Relaxed structures from a DFT study of the etch step (*O)2SiF2 + NH3(g) → (*O)SiF2(NH2) + *OH (NH3 breaking the Si-O back bond) on α-quartz SiO2(0001) with 9.7 geminal silanols per nm²

They can include metastable forms, forms that only their symmetry keeps from distorting, and reference structures, such as a clean host or a free molecule. Many lattices were held, and may come from another functional. Learned potentials proposed many of the starting structures, and made any amorphous part.

A slab (2 F, 29 H, 1 N, 82 O and 35 Si atoms), relaxed in r2SCAN+rVV10 with the first 56 atoms held:
149
Lattice="12.8783 0 0 -6.4392 11.153 0 0 0 25" pbc="T T F"
O 4.898 0.035 6
H 0.004 0.703 6.009
O 0.299 1.628 6
H 8.283 2.296 6.009
O 8.578 3.221 6
H 3.683 3.89 6.009
O 3.978 4.815 6
H -0.916 5.483 6.009
O -0.621 6.408 6
H 7.363 7.076 6.009
O 7.658 8.001 6
H 2.764 8.669 6.009
O 3.058 9.595 6
H -1.836 10.263 6.009
H 6.634 0.006 6.192
H 2.035 1.599 6.192
H 10.314 3.192 6.192
H 5.714 4.786 6.192
H 1.115 6.379 6.192
H -3.484 7.972 6.192
H 4.794 9.565 6.192
O 7.541 0.274 6.441
O 2.942 1.867 6.441
O -1.658 3.46 6.441
O 6.621 5.053 6.441
O 2.022 6.647 6.441
O -2.578 8.24 6.441
O 5.701 9.833 6.441
Si 4.106 0.968 7.098
Si -0.493 2.562 7.098
Si 7.786 4.155 7.098
Si 3.187 5.748 7.098
Si -1.413 7.341 7.098
Si 6.866 8.935 7.098
Si 2.267 10.528 7.098
O 9.677 0.513 7.697
O 5.077 2.107 7.697
O 0.478 3.7 7.697
O 8.757 5.293 7.697
O 4.157 6.887 7.697
O -0.442 8.48 7.697
O -5.042 10.073 7.697
O -0.869 1.538 8.291
O 7.41 3.131 8.291
O 2.81 4.724 8.291
O -1.789 6.317 8.291
O 6.49 7.911 8.291
O 1.891 9.504 8.291
O -2.709 11.097 8.291
Si 10.744 0.739 8.89
Si 6.144 2.333 8.89
Si 1.545 3.926 8.89
Si -3.054 5.519 8.89
Si 5.225 7.113 8.89
Si 0.625 8.706 8.89
Si -3.974 10.299 8.89
O -3.458 8.872 9.416
O 6.626 0.908 9.469
O 10.303 4.115 9.526
O 5.671 5.68 9.468
O 1.062 7.27 9.463
O 4.798 10.472 9.467
O 2.034 2.53 9.565
O 10.07 1.576 10.096
O 5.465 3.156 10.107
O 0.846 4.758 10.089
O 9.128 6.366 10.082
O 4.554 7.952 10.099
O -0.045 9.533 10.097
O -4.652 11.128 10.098
Si -3.769 7.877 10.643
Si 10.032 3.061 10.727
Si 5.407 4.659 10.689
Si 0.798 6.251 10.684
Si 4.503 9.455 10.688
Si -0.107 11.034 10.679
Si 1.747 1.454 10.751
O 4.865 0.072 11.311
O 7.665 8.184 11.28
O 3.035 9.697 11.316
O 0.281 1.663 11.399
O 8.563 3.257 11.377
O 3.959 4.856 11.385
O -0.646 6.423 11.4
O 7.439 0.122 11.832
O 6.566 4.923 11.783
O 1.964 6.532 11.765
O -2.625 8.122 11.756
O 5.61 9.704 11.842
O -1.718 3.265 11.874
O 2.839 1.571 11.95
Si -0.434 2.548 12.55
Si 7.826 4.193 12.471
Si 3.246 5.846 12.452
Si -1.357 7.424 12.452
Si 6.949 9.041 12.451
Si 2.333 10.61 12.451
Si 4.121 0.787 12.554
O -0.256 8.496 12.93
O 9.795 0.579 12.972
O 8.907 5.265 13.004
O 4.323 6.926 12.957
O -4.913 10.149 13.036
O 0.644 3.619 13.102
O 5.148 1.849 13.214
O 7.282 3.357 13.736
O 6.567 8.046 13.653
O 1.914 9.722 13.736
O -2.677 10.847 13.703
O -0.896 1.666 13.825
O 2.732 5.09 13.778
O -1.905 6.715 13.801
Si 5.291 7.252 14.219
Si 0.587 8.955 14.237
Si 10.607 0.962 14.332
Si 1.472 4.251 14.34
Si -3.075 5.696 14.278
Si 6.078 2.486 14.367
H -1.151 10.343 14.442
Si -4.178 10.417 14.485
O -2.229 4.522 14.992
O 5.992 5.995 14.958
O -0.431 9.994 15.024
O 9.746 2.111 15.125
H 10.256 3.618 15.138
O 0.465 5.251 15.145
F 2.227 0.695 15.248
H -0.48 4.984 15.163
H 5.559 5.135 15.158
H 7.868 6.337 15.236
H 0.78 6.891 15.246
O 1.128 7.814 15.222
O 4.446 8.214 15.233
H 4.604 9.993 15.207
O 6.893 1.412 15.271
H 8.812 1.895 15.301
O 2.224 3.22 15.334
H 4.177 3.34 15.288
O 5.143 3.485 15.262
O 8.83 6.51 15.309
H 3.485 8.092 15.27
H 6.595 0.488 15.371
H 1.937 2.302 15.437
H -3.608 8.197 15.382
F -5.479 9.922 15.376
O 4.415 10.934 15.366
N -3.246 9.166 15.526
H -2.227 9.155 15.453
H -3.489 9.377 16.494

A slab (2 F, 29 H, 1 N, 82 O and 35 Si atoms), relaxed in r2SCAN+rVV10 with the first 56 atoms held:
149
Lattice="12.8783 0 0 -6.4392 11.153 0 0 0 25" pbc="T T F"
O 4.898 0.035 6
H 0.004 0.703 6.009
O 0.299 1.628 6
H 8.283 2.296 6.009
O 8.578 3.221 6
H 3.683 3.89 6.009
O 3.978 4.815 6
H -0.916 5.483 6.009
O -0.621 6.408 6
H 7.363 7.076 6.009
O 7.658 8.001 6
H 2.764 8.669 6.009
O 3.058 9.595 6
H -1.836 10.263 6.009
H 6.634 0.006 6.192
H 2.035 1.599 6.192
H 10.314 3.192 6.192
H 5.714 4.786 6.192
H 1.115 6.379 6.192
H -3.484 7.972 6.192
H 4.794 9.565 6.192
O 7.541 0.274 6.441
O 2.942 1.867 6.441
O -1.658 3.46 6.441
O 6.621 5.053 6.441
O 2.022 6.647 6.441
O -2.578 8.24 6.441
O 5.701 9.833 6.441
Si 4.106 0.968 7.098
Si -0.493 2.562 7.098
Si 7.786 4.155 7.098
Si 3.187 5.748 7.098
Si -1.413 7.341 7.098
Si 6.866 8.935 7.098
Si 2.267 10.528 7.098
O 9.677 0.513 7.697
O 5.077 2.107 7.697
O 0.478 3.7 7.697
O 8.757 5.293 7.697
O 4.157 6.887 7.697
O -0.442 8.48 7.697
O -5.042 10.073 7.697
O -0.869 1.538 8.291
O 7.41 3.131 8.291
O 2.81 4.724 8.291
O -1.789 6.317 8.291
O 6.49 7.911 8.291
O 1.891 9.504 8.291
O -2.709 11.097 8.291
Si 10.744 0.739 8.89
Si 6.144 2.333 8.89
Si 1.545 3.926 8.89
Si -3.054 5.519 8.89
Si 5.225 7.113 8.89
Si 0.625 8.706 8.89
Si -3.974 10.299 8.89
O 6.648 0.912 9.462
O 2.031 2.517 9.518
O 10.286 4.108 9.507
O 5.685 5.687 9.476
O 1.083 7.28 9.484
O -3.464 8.886 9.463
O 4.803 10.487 9.508
O 10.036 1.574 10.077
O 5.458 3.159 10.089
O 0.831 4.752 10.078
O 9.142 6.387 10.092
O 4.561 7.953 10.1
O -0.065 9.533 10.088
O -4.652 11.125 10.103
Si 1.738 1.466 10.715
Si 9.99 3.058 10.702
Si 5.399 4.654 10.687
Si 0.786 6.241 10.683
Si -3.742 7.887 10.699
Si 4.506 9.446 10.711
Si -0.106 11.035 10.665
O 4.858 0.124 11.27
O 0.265 1.665 11.348
O 3.925 4.84 11.324
O 3.031 9.662 11.332
O 8.526 3.272 11.355
O -0.663 6.443 11.367
O 7.73 8.235 11.408
O 7.435 0.09 11.828
O -1.756 3.265 11.836
O 6.535 4.917 11.809
O 1.911 6.457 11.818
O -2.603 8.119 11.825
O 2.841 1.647 11.888
O 5.61 9.661 11.882
Si 4.227 1.037 12.449
Si -0.453 2.571 12.482
Si 7.835 4.227 12.466
Si 3.21 5.754 12.451
Si -1.335 7.388 12.493
Si 2.325 10.588 12.457
Si 6.878 8.949 12.577
O 9.798 0.569 12.939
O 5.268 2.21 12.862
O 8.932 5.311 12.944
O 0.607 3.678 12.984
O 4.251 6.85 12.971
O -0.257 8.469 13.011
O -5.13 10.005 13.481
O 6.461 7.87 13.687
O 4.058 0.238 13.842
O -0.871 1.708 13.781
O 7.389 3.424 13.797
O 2.785 4.911 13.761
O -1.818 6.581 13.808
O 1.936 9.717 13.766
H -2.621 10.457 13.946
Si 6.154 2.457 14.205
Si 10.721 0.84 14.252
Si 1.526 4.039 14.264
Si -3.029 5.594 14.253
Si 5.172 7.108 14.28
Si 0.701 8.812 14.276
O 6.947 1.189 14.83
O -2.225 4.33 14.865
O 4.92 10.69 14.925
O 2.283 2.8 14.984
O 5.857 5.843 15.007
O 1.432 7.55 14.973
H 6.527 0.343 15.079
H 10.239 3.469 15.1
H 4.509 9.831 15.137
Si -4.852 9.961 15.076
H 8.871 1.608 15.234
H 1.841 1.981 15.243
H 4.239 3.023 15.235
H -0.346 4.755 15.24
H 5.444 4.981 15.21
H 1.005 6.689 15.169
H -1.153 9.587 15.25
O 9.831 1.78 15.26
O 5.193 3.223 15.286
O 0.613 4.945 15.275
H 7.975 6.229 15.32
O 8.935 6.378 15.348
H 3.33 7.866 15.258
O 4.288 8.051 15.282
O -0.192 9.703 15.324
H -3.345 8.272 15.366
N -3.295 9.296 15.393
F 1.576 0.29 15.645
F 6.966 9.189 15.948
H -2.993 9.542 16.334

A slab (2 F, 29 H, 1 N, 82 O and 35 Si atoms), relaxed in r2SCAN+rVV10 with the first 56 atoms held:
149
Lattice="12.8783 0 0 -6.4392 11.153 0 0 0 25" pbc="T T F"
O 4.898 0.035 6
H 0.004 0.703 6.009
O 0.299 1.628 6
H 8.283 2.296 6.009
O 8.578 3.221 6
H 3.683 3.89 6.009
O 3.978 4.815 6
H -0.916 5.483 6.009
O -0.621 6.408 6
H 7.363 7.076 6.009
O 7.658 8.001 6
H 2.764 8.669 6.009
O 3.058 9.595 6
H -1.836 10.263 6.009
H 6.634 0.006 6.192
H 2.035 1.599 6.192
H 10.314 3.192 6.192
H 5.714 4.786 6.192
H 1.115 6.379 6.192
H -3.484 7.972 6.192
H 4.794 9.565 6.192
O 7.541 0.274 6.441
O 2.942 1.867 6.441
O -1.658 3.46 6.441
O 6.621 5.053 6.441
O 2.022 6.647 6.441
O -2.578 8.24 6.441
O 5.701 9.833 6.441
Si 4.106 0.968 7.098
Si -0.493 2.562 7.098
Si 7.786 4.155 7.098
Si 3.187 5.748 7.098
Si -1.413 7.341 7.098
Si 6.866 8.935 7.098
Si 2.267 10.528 7.098
O 9.677 0.513 7.697
O 5.077 2.107 7.697
O 0.478 3.7 7.697
O 8.757 5.293 7.697
O 4.157 6.887 7.697
O -0.442 8.48 7.697
O -5.042 10.073 7.697
O -0.869 1.538 8.291
O 7.41 3.131 8.291
O 2.81 4.724 8.291
O -1.789 6.317 8.291
O 6.49 7.911 8.291
O 1.891 9.504 8.291
O -2.709 11.097 8.291
Si 10.744 0.739 8.89
Si 6.144 2.333 8.89
Si 1.545 3.926 8.89
Si -3.054 5.519 8.89
Si 5.225 7.113 8.89
Si 0.625 8.706 8.89
Si -3.974 10.299 8.89
O 6.638 0.911 9.465
O 2.03 2.513 9.498
O 10.297 4.103 9.495
O 5.703 5.695 9.49
O 1.092 7.287 9.492
O -3.494 8.884 9.489
O 4.791 10.47 9.468
O 10.053 1.571 10.088
O 5.472 3.16 10.102
O 0.853 4.764 10.089
O 9.146 6.368 10.098
O 4.526 7.943 10.085
O -0.062 9.538 10.09
O -4.654 11.132 10.095
Si 1.73 1.472 10.698
Si 10.011 3.063 10.701
Si 5.426 4.658 10.699
Si 0.816 6.255 10.706
Si -3.767 7.862 10.713
Si 4.472 9.442 10.672
Si -0.104 11.037 10.674
O 4.859 0.115 11.288
O 0.261 1.672 11.333
O 3.004 9.682 11.296
O 8.553 3.283 11.358
O 3.96 4.847 11.351
O -0.625 6.477 11.404
O 7.67 8.119 11.403
O 7.432 0.113 11.836
O -1.737 3.277 11.836
O 6.554 4.895 11.834
O 1.965 6.477 11.822
O -2.626 8.104 11.838
O 5.582 9.663 11.824
O 2.846 1.684 11.858
Si 2.324 10.593 12.449
Si 4.172 0.991 12.453
Si -0.44 2.573 12.48
Si 7.854 4.202 12.493
Si 3.263 5.782 12.472
Si -1.336 7.413 12.523
Si 6.883 9.012 12.501
O 9.81 0.56 12.941
O 5.22 2.066 13.024
O 0.64 3.666 12.975
O 8.923 5.291 13.016
O 4.342 6.86 12.98
O -5.024 10.202 13.031
O -0.28 8.507 13.054
O 3.762 0.04 13.708
O 1.944 9.709 13.744
O -0.85 1.693 13.771
O 7.405 3.332 13.778
O 2.814 4.927 13.773
O -1.812 6.574 13.82
O 6.472 8.144 13.795
Si -3.971 10.407 14.214
Si 10.744 0.822 14.251
Si 6.173 2.42 14.292
Si 1.549 4.048 14.256
Si -2.988 5.562 14.296
Si 5.249 7.205 14.285
Si 0.706 8.835 14.31
O -2.111 4.296 14.823
F -3.526 9.03 14.831
O 4.932 10.671 14.931
O 6.921 1.178 14.997
O 2.292 2.792 14.983
O 6.024 5.956 14.96
O 1.431 7.529 14.953
H 10.345 3.453 15.103
H 0.998 6.664 15.109
H 4.493 9.824 15.131
H 6.549 0.291 15.216
H -0.347 4.728 15.188
H 5.615 5.093 15.175
H 8.916 1.6 15.285
O 9.875 1.773 15.27
H 1.793 2.049 15.34
H 4.307 3.15 15.29
O 5.263 3.324 15.314
O 0.613 4.925 15.268
H 3.336 7.82 15.266
O 4.289 8.029 15.319
F 1.81 0.063 15.407
H 8.055 6.249 15.37
O -0.081 9.73 15.407
O 9.015 6.189 15.505
H -0.718 9.214 16.024
H -2.396 7.783 16.437
N -1.676 8.271 16.968
H -1.14 7.567 17.466
H -2.16 8.819 17.672

A slab (2 F, 29 H, 1 N, 82 O and 35 Si atoms), relaxed in r2SCAN+rVV10 with the first 56 atoms held:
149
Lattice="12.8783 0 0 -6.4392 11.153 0 0 0 25" pbc="T T F"
O 4.898 0.035 6
H 0.004 0.703 6.009
O 0.299 1.628 6
H 8.283 2.296 6.009
O 8.578 3.221 6
H 3.683 3.89 6.009
O 3.978 4.815 6
H -0.916 5.483 6.009
O -0.621 6.408 6
H 7.363 7.076 6.009
O 7.658 8.001 6
H 2.764 8.669 6.009
O 3.058 9.595 6
H -1.836 10.263 6.009
H 6.634 0.006 6.192
H 2.035 1.599 6.192
H 10.314 3.192 6.192
H 5.714 4.786 6.192
H 1.115 6.379 6.192
H -3.484 7.972 6.192
H 4.794 9.565 6.192
O 7.541 0.274 6.441
O 2.942 1.867 6.441
O -1.658 3.46 6.441
O 6.621 5.053 6.441
O 2.022 6.647 6.441
O -2.578 8.24 6.441
O 5.701 9.833 6.441
Si 4.106 0.968 7.098
Si -0.493 2.562 7.098
Si 7.786 4.155 7.098
Si 3.187 5.748 7.098
Si -1.413 7.341 7.098
Si 6.866 8.935 7.098
Si 2.267 10.528 7.098
O 9.677 0.513 7.697
O 5.077 2.107 7.697
O 0.478 3.7 7.697
O 8.757 5.293 7.697
O 4.157 6.887 7.697
O -0.442 8.48 7.697
O -5.042 10.073 7.697
O -0.869 1.538 8.291
O 7.41 3.131 8.291
O 2.81 4.724 8.291
O -1.789 6.317 8.291
O 6.49 7.911 8.291
O 1.891 9.504 8.291
O -2.709 11.097 8.291
Si 10.744 0.739 8.89
Si 6.144 2.333 8.89
Si 1.545 3.926 8.89
Si -3.054 5.519 8.89
Si 5.225 7.113 8.89
Si 0.625 8.706 8.89
Si -3.974 10.299 8.89
O 6.638 0.911 9.467
O 2.026 2.509 9.491
O 10.291 4.102 9.495
O 5.704 5.69 9.473
O 1.09 7.287 9.496
O -3.499 8.881 9.485
O 4.79 10.474 9.481
O 10.053 1.572 10.089
O 5.47 3.16 10.1
O 0.855 4.76 10.09
O 9.142 6.364 10.094
O 4.549 7.946 10.098
O -0.064 9.538 10.089
O -4.65 11.131 10.099
Si 1.733 1.475 10.698
Si 10.014 3.063 10.705
Si 5.428 4.662 10.689
Si 0.813 6.25 10.706
Si -3.769 7.856 10.705
Si 4.502 9.445 10.692
Si -0.102 11.037 10.674
O 4.869 0.116 11.304
O 0.273 1.676 11.35
O 3.964 4.867 11.338
O 3.036 9.665 11.336
O 8.557 3.271 11.373
O -0.636 6.458 11.392
O 7.669 8.099 11.399
O 7.447 0.104 11.827
O 2.858 1.699 11.844
O -1.725 3.285 11.827
O 6.563 4.908 11.814
O 1.954 6.476 11.829
O -2.623 8.1 11.822
O 5.626 9.68 11.833
Si 4.185 1.022 12.45
Si -0.425 2.597 12.488
Si 7.859 4.221 12.485
Si 3.26 5.782 12.47
Si -1.348 7.389 12.509
Si 6.914 8.997 12.514
Si 2.33 10.59 12.459
O 9.808 0.559 12.958
O 5.239 2.108 12.989
O 0.646 3.692 12.982
O 8.939 5.306 12.986
O 4.321 6.881 12.981
O -0.28 8.486 13.027
O -4.937 10.13 13.066
O 3.791 0.107 13.735
O -0.862 1.721 13.774
O 7.39 3.39 13.792
O 2.836 4.908 13.761
O -1.818 6.573 13.818
O 6.474 8.132 13.799
O 1.925 9.729 13.767
Si -3.848 10.323 14.22
Si 10.74 0.851 14.255
Si 6.154 2.471 14.281
Si 1.559 4.054 14.279
Si -3.008 5.576 14.298
Si 5.229 7.22 14.284
Si 0.699 8.812 14.276
F -3.185 8.963 14.684
O -2.126 4.311 14.822
O 6.918 1.227 14.981
O 5.965 5.96 14.978
O 1.43 7.547 14.964
O 4.949 10.727 14.98
O 2.194 2.804 15.072
H 10.323 3.474 15.104
H 1.016 6.665 15.123
H 4.538 9.855 15.149
H 6.527 0.354 15.181
H -0.338 4.826 15.153
O 0.622 5.01 15.234
H 5.544 5.101 15.18
H 8.906 1.628 15.287
O 9.866 1.792 15.28
H 4.254 3.142 15.286
O 5.211 3.332 15.303
H 7.995 6.209 15.336
H 3.338 7.879 15.276
O 4.29 8.093 15.301
O -0.153 9.726 15.345
O 8.953 6.172 15.481
H -1.06 9.437 15.499
F -4.501 10.905 15.526
H 1.553 2.361 15.746
H 0.016 0.93 16.304
N 0.424 1.749 16.75
H -0.336 2.381 16.982
H 0.827 1.432 17.625

A slab (2 F, 29 H, 1 N, 82 O and 35 Si atoms), relaxed in r2SCAN+rVV10 with the first 56 atoms held:
149
Lattice="12.8783 0 0 -6.4392 11.153 0 0 0 25" pbc="T T F"
O 4.898 0.035 6
H 0.004 0.703 6.009
O 0.299 1.628 6
H 8.283 2.296 6.009
O 8.578 3.221 6
H 3.683 3.89 6.009
O 3.978 4.815 6
H -0.916 5.483 6.009
O -0.621 6.408 6
H 7.363 7.076 6.009
O 7.658 8.001 6
H 2.764 8.669 6.009
O 3.058 9.595 6
H -1.836 10.263 6.009
H 6.634 0.006 6.192
H 2.035 1.599 6.192
H 10.314 3.192 6.192
H 5.714 4.786 6.192
H 1.115 6.379 6.192
H -3.484 7.972 6.192
H 4.794 9.565 6.192
O 7.541 0.274 6.441
O 2.942 1.867 6.441
O -1.658 3.46 6.441
O 6.621 5.053 6.441
O 2.022 6.647 6.441
O -2.578 8.24 6.441
O 5.701 9.833 6.441
Si 4.106 0.968 7.098
Si -0.493 2.562 7.098
Si 7.786 4.155 7.098
Si 3.187 5.748 7.098
Si -1.413 7.341 7.098
Si 6.866 8.935 7.098
Si 2.267 10.528 7.098
O 9.677 0.513 7.697
O 5.077 2.107 7.697
O 0.478 3.7 7.697
O 8.757 5.293 7.697
O 4.157 6.887 7.697
O -0.442 8.48 7.697
O -5.042 10.073 7.697
O -0.869 1.538 8.291
O 7.41 3.131 8.291
O 2.81 4.724 8.291
O -1.789 6.317 8.291
O 6.49 7.911 8.291
O 1.891 9.504 8.291
O -2.709 11.097 8.291
Si 10.744 0.739 8.89
Si 6.144 2.333 8.89
Si 1.545 3.926 8.89
Si -3.054 5.519 8.89
Si 5.225 7.113 8.89
Si 0.625 8.706 8.89
Si -3.974 10.299 8.89
O 6.641 0.913 9.463
O 2.037 2.515 9.498
O 10.311 4.097 9.47
O 5.687 5.688 9.486
O 1.093 7.298 9.522
O -3.502 8.878 9.481
O 4.795 10.477 9.483
O 10.023 1.562 10.072
O 5.469 3.157 10.104
O 0.849 4.764 10.082
O 9.146 6.361 10.098
O 4.548 7.948 10.097
O -0.069 9.55 10.085
O -4.639 11.137 10.105
Si 1.743 1.481 10.705
Si 9.974 3.059 10.662
Si 5.409 4.656 10.7
Si 0.809 6.244 10.719
Si -3.768 7.857 10.705
Si 4.501 9.445 10.69
Si -0.093 11.047 10.679
O 4.893 0.159 11.334
O 0.269 1.69 11.333
O 8.504 3.309 11.268
O 3.038 9.664 11.337
O 3.942 4.834 11.353
O -0.646 6.449 11.395
O 7.67 8.1 11.399
O 7.465 0.115 11.823
O -1.805 3.242 11.825
O 6.53 4.911 11.838
O -2.622 8.111 11.82
O 5.625 9.677 11.83
O 2.856 1.704 11.867
O 1.942 6.439 11.861
Si -0.475 2.597 12.449
Si 7.858 4.219 12.441
Si 4.196 1.051 12.486
Si 3.235 5.721 12.507
Si -1.355 7.387 12.509
Si 6.903 8.984 12.516
Si 2.344 10.599 12.461
O 0.527 3.774 12.904
O 8.946 5.3 12.938
O 9.832 0.561 12.955
O 4.299 6.799 13.047
O -0.274 8.475 13.021
O 5.222 2.133 13.08
O -4.958 10.123 13.081
O 3.782 0.097 13.741
O 7.473 3.323 13.722
O -0.83 1.718 13.765
O 2.778 4.815 13.775
O -1.846 6.589 13.82
O 6.459 8.102 13.782
O 1.928 9.734 13.765
Si 1.424 4.058 14.219
Si -3.887 10.361 14.237
Si 10.776 0.828 14.255
Si 6.237 2.467 14.316
Si -3.033 5.571 14.274
Si 5.243 7.175 14.315
Si 0.708 8.806 14.266
O -2.142 4.312 14.8
F -3.263 9.025 14.806
O 4.995 10.681 14.915
O 6.971 1.171 14.962
O 1.875 2.686 14.963
O 6.02 5.948 15.011
O 1.444 7.546 14.957
H 6.566 0.299 15.134
H 1.191 2.018 15.092
H 10.322 3.477 15.106
H 1.01 6.674 15.119
H 4.568 9.832 15.136
H -0.398 4.856 15.19
O 0.566 5.044 15.206
H 5.666 5.05 15.221
H 8.946 1.581 15.29
O 9.905 1.753 15.292
H 7.946 6.161 15.309
H 3.357 7.855 15.293
O 4.311 8.053 15.335
O -0.165 9.704 15.336
O 5.485 3.389 15.407
O 8.91 6.157 15.444
H -1.087 9.434 15.427
F -4.559 11.062 15.485
H 4.845 2.963 16.086
H 3.409 1.451 16.76
N 3.805 2.307 17.134
H 3.025 2.951 17.214
H 4.155 2.113 18.066

A slab (2 F, 29 H, 1 N, 82 O and 35 Si atoms), relaxed in r2SCAN+rVV10 with the first 56 atoms held:
149
Lattice="12.8783 0 0 -6.4392 11.153 0 0 0 25" pbc="T T F"
O 4.898 0.035 6
H 0.004 0.703 6.009
O 0.299 1.628 6
H 8.283 2.296 6.009
O 8.578 3.221 6
H 3.683 3.89 6.009
O 3.978 4.815 6
H -0.916 5.483 6.009
O -0.621 6.408 6
H 7.363 7.076 6.009
O 7.658 8.001 6
H 2.764 8.669 6.009
O 3.058 9.595 6
H -1.836 10.263 6.009
H 6.634 0.006 6.192
H 2.035 1.599 6.192
H 10.314 3.192 6.192
H 5.714 4.786 6.192
H 1.115 6.379 6.192
H -3.484 7.972 6.192
H 4.794 9.565 6.192
O 7.541 0.274 6.441
O 2.942 1.867 6.441
O -1.658 3.46 6.441
O 6.621 5.053 6.441
O 2.022 6.647 6.441
O -2.578 8.24 6.441
O 5.701 9.833 6.441
Si 4.106 0.968 7.098
Si -0.493 2.562 7.098
Si 7.786 4.155 7.098
Si 3.187 5.748 7.098
Si -1.413 7.341 7.098
Si 6.866 8.935 7.098
Si 2.267 10.528 7.098
O 9.677 0.513 7.697
O 5.077 2.107 7.697
O 0.478 3.7 7.697
O 8.757 5.293 7.697
O 4.157 6.887 7.697
O -0.442 8.48 7.697
O -5.042 10.073 7.697
O -0.869 1.538 8.291
O 7.41 3.131 8.291
O 2.81 4.724 8.291
O -1.789 6.317 8.291
O 6.49 7.911 8.291
O 1.891 9.504 8.291
O -2.709 11.097 8.291
Si 10.744 0.739 8.89
Si 6.144 2.333 8.89
Si 1.545 3.926 8.89
Si -3.054 5.519 8.89
Si 5.225 7.113 8.89
Si 0.625 8.706 8.89
Si -3.974 10.299 8.89
O 6.64 0.91 9.463
O 2.032 2.511 9.492
O 10.296 4.104 9.493
O 5.709 5.697 9.49
O 1.098 7.284 9.483
O -3.506 8.878 9.485
O 4.789 10.479 9.49
O 10.039 1.582 10.083
O 5.488 3.166 10.109
O 0.837 4.753 10.08
O 9.144 6.361 10.1
O 4.534 7.949 10.087
O -0.059 9.536 10.091
O -4.647 11.128 10.1
Si 1.732 1.471 10.692
Si 10.013 3.073 10.709
Si 5.445 4.666 10.708
Si 0.79 6.246 10.683
Si -3.782 7.855 10.706
Si 4.487 9.442 10.693
Si -0.097 11.036 10.672
O 4.866 0.111 11.286
O 0.268 1.659 11.334
O 3.968 4.858 11.344
O -0.667 6.475 11.338
O 3.021 9.669 11.331
O 8.585 3.338 11.413
O 7.65 8.088 11.392
O 7.443 0.109 11.832
O 2.852 1.691 11.847
O -1.714 3.276 11.821
O 6.567 4.922 11.845
O 1.915 6.444 11.825
O -2.648 8.11 11.835
O 5.606 9.661 11.84
Si 4.184 1.009 12.436
Si -0.43 2.571 12.477
Si 7.87 4.261 12.546
Si 3.236 5.777 12.454
Si -1.353 7.395 12.481
Si 6.884 8.96 12.519
Si 2.328 10.594 12.465
O 4.259 6.915 12.945
O 9.813 0.555 12.965
O 5.237 2.085 12.989
O 0.657 3.661 12.962
O -0.274 8.495 12.979
O 8.901 5.357 13.123
O -4.971 10.094 13.082
O 3.78 0.075 13.708
O -0.831 1.684 13.766
O 7.387 3.365 13.803
O 2.828 4.909 13.762
O -1.772 6.569 13.791
O 6.439 8.077 13.79
O 1.919 9.72 13.766
Si 1.555 4.041 14.249
Si 0.688 8.796 14.247
Si -3.89 10.352 14.222
Si 10.768 0.816 14.261
Si 6.164 2.435 14.279
Si 5.168 7.188 14.261
Si -2.935 5.582 14.371
O -2.046 4.259 14.735
F -3.276 9.022 14.816
O 1.41 7.516 14.924
O 4.967 10.66 14.928
O 6.927 1.182 14.962
O 2.284 2.768 14.971
O 5.802 5.898 14.967
H 10.405 3.451 15.089
H 5.399 5.022 15.121
H 0.98 6.654 15.114
H 4.514 9.813 15.109
H 6.526 0.317 15.173
H -0.338 4.72 15.183
H 8.948 1.606 15.297
O 9.91 1.752 15.298
H 4.252 3.056 15.271
O 5.203 3.264 15.314
O 0.626 4.918 15.262
H 3.311 7.871 15.29
O 4.262 8.088 15.291
O -0.172 9.688 15.329
H 1.759 2.067 15.373
H -1.072 9.383 15.495
F -4.567 11.081 15.455
O 9.268 6.104 15.706
H 8.597 6.819 15.913
H 7.093 8.66 16.356
N 7.459 7.794 16.74
H 6.677 7.147 16.801
H 7.763 7.993 17.687
